Relaxed structures: P63/mmc La(0001) on Pm-3m CoAl(110)

13 cells of La(0001) on 14 of CoAl(110), with [5-4-10] along [1-11]; the film is strained by +1.1% and −1.9% in the plane and +0.5% along its normal. The learned potential PET-MAD placed the film on the substrate, for up to three pairs of terminations. DFT then relaxed up to 6 Å on each side of the interface, with the rest of the substrate held and the rest of the film rigid, and the same atoms of each slab alone.

The strained slab of P63/mmc La(0001) alone (La52), relaxed in r2SCAN+rVV10:
52
Lattice="5.633 7.9663 0 -11.266 11.9494 0 0 0 22.4" pbc="T T F"
La -0.299 1.144 7.146
La -0.703 4.809 7.136
La -1.149 8.488 7.079
La 1.829 10.671 7.143
La -8.09 11.568 7.096
La -1.555 12.187 7.112
La -5.09 13.725 7.144
La -8.51 15.258 7.138
La -1.983 15.871 7.128
La -4.226 6.372 7.17
La 2.318 6.987 7.159
La -4.637 10.05 7.165
La -5.517 17.372 7.156
La -1.62 2.822 9.922
La 1.426 4.939 9.918
La -2.026 6.493 9.886
La 4.462 7.098 9.929
La 0.972 8.642 9.921
La -8.974 9.555 9.874
La -2.46 10.173 9.886
La -5.964 11.711 9.933
La -9.413 13.225 9.885
La -2.909 13.837 9.889
La -5.522 8.023 9.952
La 0.544 12.316 9.952
La -6.385 15.382 9.956
La 0.541 3.028 12.993
La -2.926 4.56 12.993
La 3.574 5.173 12.993
La 0.108 6.705 12.993
La -3.359 8.237 12.993
La 3.141 8.85 12.993
La -6.825 9.769 12.993
La -0.326 10.382 12.993
La -10.292 11.301 12.993
La -3.792 11.914 12.993
La -7.259 13.446 12.993
La -0.759 14.059 12.993
La -4.226 15.591 12.993
La -1.664 2.794 15.764
La 1.369 4.938 15.764
La -2.098 6.47 15.764
La 4.402 7.083 15.764
La -5.564 8.002 15.764
La 0.936 8.615 15.764
La -2.531 10.147 15.764
La -5.997 11.679 15.764
La 0.502 12.292 15.764
La -9.464 13.211 15.764
La -2.964 13.824 15.764
La -6.431 15.356 15.764
La -3.398 17.501 15.764
